Relaxed structures: Pnma CaSnO3(010) on Fd-3m Si(100)

1 cell of CaSnO3(010) on 2 of Si(100), with [100] along [001]; the film is strained by −1.4% and −4.4% in the plane and +2.5% along its normal. The learned potential PET-MAD placed the film on the substrate, for up to three pairs of terminations. DFT then relaxed up to 6 Å on each side of the interface, with the rest of the substrate held and the rest of the film rigid, and the same atoms of each slab alone.

The interface (10 Ca, 4 H, 30 O, 34 Si and 10 Sn atoms), relaxed in r2SCAN+rVV10:
88
Lattice="3.8403 3.8403 0 -3.8403 3.8403 0 0 0 57.6" pbc="T T F"
H -1.918 5.5 6.821
H 1.923 5.5 6.821
H -1.926 3.691 7.971
H 1.915 3.691 7.971
Si -1.921 2.223 8.195
Si 1.92 2.223 8.195
Si -0.001 1.895 9.486
Si -0.001 5.736 9.486
Si 0 3.818 10.842
Si 0 7.658 10.842
Si -1.921 3.842 12.198
Si 1.92 3.842 12.198
Si -1.92 1.92 13.553
Si 1.92 1.92 13.553
Si 0 1.92 14.911
Si 0 5.76 14.911
Si 0 0 16.268
Si 0 3.84 16.268
Si -1.92 3.84 17.626
Si 1.92 3.84 17.626
Si -1.92 1.92 18.984
Si 1.92 1.92 18.984
Si 0 1.92 20.341
Si 0 5.76 20.341
Si 0 0 21.699
Si 0 3.84 21.699
Si -1.92 3.84 23.057
Si 1.92 3.84 23.057
Si -1.92 1.92 24.415
Si 1.92 1.92 24.415
Si 0.011 1.916 25.729
Si -0.012 5.753 25.82
Si 0.055 0.059 27.133
Si -0.052 3.762 27.143
Si 1.926 3.863 28.388
Si -1.931 3.759 28.634
Si -1.291 5.82 29.622
Si 1.168 5.591 29.84
O 1.884 2.298 31.099
O 1.496 5.308 31.467
Sn 2.193 3.744 32.535
Sn -1.584 4.083 32.532
O 0.22 0.362 32.952
O -1.509 5.855 33.527
O 1.538 4.268 34.472
Ca 0.339 2.097 34.642
O -1.503 3.401 34.648
Ca 0.329 6.141 34.724
O 0.135 0.507 36.203
O -1.303 5.853 36.312
Sn -1.758 3.93 36.628
Sn 2.059 3.928 36.623
O 0.164 3.471 37.038
O 1.635 5.845 37.059
Ca -0.095 1.859 38.644
O 2.557 3.669 38.644
O -2.031 4.426 38.644
Ca 0 5.606 38.645
O 0.147 3.495 40.233
O 1.631 5.852 40.232
Sn -1.779 3.927 40.665
Sn 2.062 3.926 40.666
O 0.136 0.518 41.097
O -1.349 5.841 41.1
Ca 0.375 2.153 42.686
O -1.527 3.426 42.686
O 1.564 4.183 42.687
Ca 0.284 6.086 42.686
O 0.136 0.516 44.273
O -1.347 5.84 44.274
Sn -1.778 3.927 44.708
Sn 2.062 3.926 44.708
O 0.148 3.496 45.141
O 1.633 5.853 45.145
Ca -0.086 1.854 46.722
O 2.546 3.678 46.72
O -2.026 4.413 46.719
Ca -0.011 5.62 46.722
O 0.146 3.434 48.356
O 1.568 5.85 48.356
Sn -1.791 3.941 48.741
Sn 2.077 3.915 48.741
O 0.135 0.621 49.094
O -1.247 5.84 49.097
Ca 0.242 2.286 50.617
Ca 0.422 5.945 50.616
O -1.622 3.532 50.758
O 1.665 4.084 50.757

The strained slab of Pnma CaSnO3(010) alone (10 Ca, 30 O and 10 Sn atoms), relaxed in r2SCAN+rVV10:
50
Lattice="3.8403 3.8403 0 -3.8403 3.8403 0 0 0 32" pbc="T T F"
O 0.197 3.354 6.718
O 1.542 5.848 6.717
Sn -1.669 3.844 7.183
Sn 2.033 3.983 7.183
O 0.157 0.36 7.529
O -1.451 5.809 7.528
Ca 0.425 2.079 9.082
Ca 0.268 6.077 9.082
O -1.486 3.38 9.165
O 1.568 4.167 9.165
O 0.155 0.467 10.7
O -1.346 5.807 10.697
Sn -1.758 3.891 11.17
Sn 2.079 3.894 11.169
O 0.168 3.482 11.62
O 1.67 5.821 11.62
Ca -0.073 1.83 13.179
O 2.579 3.639 13.179
O -2.009 4.397 13.179
Ca 0.022 5.577 13.179
O 0.169 3.465 14.767
O 1.653 5.823 14.766
Sn -1.757 3.897 15.2
Sn 2.084 3.897 15.2
O 0.157 0.488 15.632
O -1.327 5.811 15.635
Ca 0.397 2.124 17.221
O -1.505 3.396 17.221
O 1.586 4.154 17.221
Ca 0.305 6.057 17.221
O 0.158 0.487 18.808
O -1.325 5.81 18.808
Sn -1.757 3.897 19.243
Sn 2.084 3.897 19.242
O 0.17 3.466 19.675
O 1.654 5.823 19.679
Ca -0.064 1.824 21.257
O 2.568 3.649 21.255
O -2.004 4.383 21.254
Ca 0.01 5.59 21.257
O 0.167 3.404 22.89
O 1.589 5.821 22.891
Sn -1.769 3.912 23.276
Sn 2.098 3.885 23.275
O 0.156 0.592 23.629
O -1.226 5.811 23.631
Ca 0.264 2.257 25.151
Ca 0.444 5.915 25.151
O -1.6 3.502 25.292
O 1.687 4.054 25.292

The interface (10 Ca, 4 H, 30 O, 34 Si and 10 Sn atoms), relaxed in r2SCAN+rVV10:
88
Lattice="3.8403 3.8403 0 -3.8403 3.8403 0 0 0 57.6" pbc="T T F"
H -1.918 5.5 7.214
H 1.923 5.5 7.214
H -1.926 3.691 8.364
H 1.915 3.691 8.364
Si -1.921 2.223 8.587
Si 1.92 2.223 8.587
Si -0.001 1.895 9.878
Si -0.001 5.736 9.878
Si 0 3.818 11.235
Si 0 7.658 11.235
Si -1.921 3.842 12.591
Si 1.92 3.842 12.591
Si -1.92 1.92 13.945
Si 1.92 1.92 13.945
Si 0 1.92 15.303
Si 0 5.76 15.303
Si 0 0 16.661
Si 0 3.84 16.661
Si -1.92 3.84 18.019
Si 1.92 3.84 18.019
Si -1.92 1.92 19.377
Si 1.92 1.92 19.377
Si 0 1.92 20.734
Si 0 5.76 20.734
Si 0 0 22.092
Si 0 3.84 22.092
Si -1.92 3.84 23.45
Si 1.92 3.84 23.45
Si -1.92 1.92 24.808
Si 1.92 1.92 24.808
Si -0.002 1.911 26.166
Si 0.011 5.758 26.166
Si -3.787 3.827 27.532
Si 0.001 3.837 27.513
Si 1.941 3.829 28.819
Si -1.877 3.9 28.952
Si 1.468 5.734 30.074
Si -1.551 5.853 30.251
O 1.235 2.124 31.666
O 2.015 5.4 31.692
Ca 0.015 0.187 31.758
Ca -0.029 3.953 31.833
O -1.741 3.842 33.274
O -0.218 6.196 33.29
Sn 1.735 1.912 33.807
Sn 1.694 5.788 33.811
O -0.209 1.437 34.137
O 1.186 3.849 34.095
O -2.342 2.447 35.811
O -1.597 5.544 35.807
Ca -0.311 3.635 35.867
Ca 3.441 3.733 35.862
O -0.16 1.524 37.42
O 1.324 3.882 37.419
Sn 1.755 1.956 37.853
Sn 1.755 5.796 37.852
O -1.656 3.87 38.287
O -0.171 6.227 38.285
Ca 0.069 0.182 39.873
O 1.258 2.212 39.874
Ca -0.023 4.116 39.873
O 2.007 5.295 39.873
O -1.654 3.869 41.461
O -0.171 6.226 41.46
Sn 1.755 1.955 41.895
Sn 1.755 5.796 41.895
O -0.159 1.525 42.328
O 1.326 3.882 42.332
O -2.338 2.455 43.916
Ca -0.307 3.635 43.916
Ca 3.438 3.729 43.916
O -1.59 5.538 43.916
O -0.16 1.524 45.505
O 1.324 3.882 45.503
Sn 1.752 1.954 45.932
Sn 1.754 5.793 45.932
O -1.66 3.868 46.39
O -0.173 6.223 46.385
O 1.245 2.224 47.938
O 2.021 5.286 47.939
Ca 0.088 0.148 48.01
Ca -0.053 4.131 48.012
O -1.766 3.87 49.572
O -0.172 6.114 49.569
Sn 1.706 2.042 49.925
Sn 1.84 5.748 49.926
O -0.132 1.401 50.386
O 1.2 3.91 50.392

The strained slab of Pnma CaSnO3(010) alone (10 Ca, 30 O and 10 Sn atoms), relaxed in r2SCAN+rVV10:
50
Lattice="3.8403 3.8403 0 -3.8403 3.8403 0 0 0 32" pbc="T T F"
O 1.425 2.111 6.71
O 1.987 5.389 6.71
Ca 0.013 0.317 6.859
Ca 0.193 3.977 6.859
O -1.481 3.869 8.366
O -0.096 6.324 8.367
Sn 1.847 1.944 8.721
Sn 1.819 5.812 8.72
O -0.085 1.47 9.11
O 1.346 3.881 9.109
O -2.254 2.44 10.744
Ca -0.241 3.645 10.74
Ca 3.52 3.724 10.74
O -1.525 5.55 10.744
O -0.085 1.523 12.323
O 1.399 3.88 12.322
Sn 1.83 1.954 12.756
Sn 1.83 5.795 12.755
O -1.581 3.869 13.191
O -0.097 6.226 13.188
Ca 0.143 0.181 14.776
O 1.332 2.211 14.777
Ca 0.052 4.114 14.777
O 2.081 5.294 14.777
O -1.579 3.868 16.364
O -0.096 6.225 16.363
Sn 1.83 1.954 16.798
Sn 1.83 5.795 16.798
O -0.084 1.524 17.231
O 1.401 3.881 17.235
O -2.263 2.454 18.819
Ca -0.232 3.634 18.819
Ca 3.513 3.727 18.819
O -1.515 5.537 18.819
O -0.085 1.523 20.408
O 1.399 3.88 20.407
Sn 1.827 1.952 20.835
Sn 1.829 5.792 20.835
O -1.586 3.867 21.293
O -0.098 6.222 21.288
O 1.319 2.223 22.841
O 2.096 5.285 22.842
Ca -3.678 3.987 22.913
Ca 0.021 4.13 22.915
O -1.691 3.869 24.476
O -0.097 6.113 24.472
Sn 1.78 2.04 24.829
Sn 1.915 5.747 24.829
O -0.057 1.4 25.289
O 1.275 3.909 25.295
